Relaxed structures: Pnnm CuSe2(101) on P4/nmm LaSF(001)

2 cells of CuSe2(101) on 5 of LaSF(001), with [11-1] along [120]; the film is strained by +3.1% and +2.2% in the plane and −3.0% along its normal. The learned potential PET-MAD placed the film on the substrate, for up to three pairs of terminations. DFT then relaxed up to 6 Å on each side of the interface, with the rest of the substrate held and the rest of the film rigid, and the same atoms of each slab alone.

The strained slab of Pnnm CuSe2(101) alone (16 Cu and 32 Se atoms), relaxed in r2SCAN+rVV10:
48
Lattice="4.0386 8.0772 0 -8.0772 4.0386 0 0 0 23.04" pbc="T T F"
Se -2.8 3.394 6.538
Se 0.089 6.014 6.556
Se -4.386 9.139 6.633
Se -6.199 3.69 6.694
Cu -0.709 3.971 7.404
Cu -4.285 5.135 7.383
Cu 2.192 6.898 7.372
Cu -2.04 9.382 7.358
Se -0.073 0.526 7.643
Se -1.851 6.907 7.605
Se -5.431 7.284 7.633
Se 0.431 9.527 7.631
Se -0.327 3.9 9.689
Se -3.902 4.58 9.708
Se 2.084 6.501 9.733
Se -2.424 9.998 9.737
Cu -5.882 7.924 10.05
Cu -3.894 1.976 10.069
Cu -7.98 4.006 10.078
Cu -1.879 6.088 10.064
Se -1.376 2.027 10.669
Se -5.844 5.418 10.71
Se 0.16 7.43 10.685
Se -3.419 8.132 10.71
Se -4.332 2.581 12.498
Se 1.726 4.6 12.498
Se -1.855 5.242 12.491
Se -3.874 11.3 12.491
Cu -1.811 2.729 13.099
Cu -5.802 4.62 13.108
Cu 0.256 6.639 13.108
Cu -3.83 8.787 13.099
Se 0.73 2.702 13.449
Se -1.29 8.76 13.449
Se -3.786 6.166 13.451
Se 2.272 8.185 13.451
Se -2.188 3.307 15.566
Se -5.763 3.93 15.569
Se 0.295 5.95 15.569
Se -4.207 9.365 15.566
Cu 0.45 3.219 15.782
Cu -3.706 5.566 15.78
Cu 2.352 7.586 15.78
Cu -1.57 9.277 15.782
Se 0.348 0.806 16.518
Se -1.671 6.864 16.518
Se -5.229 7.45 16.516
Se 0.829 9.47 16.516
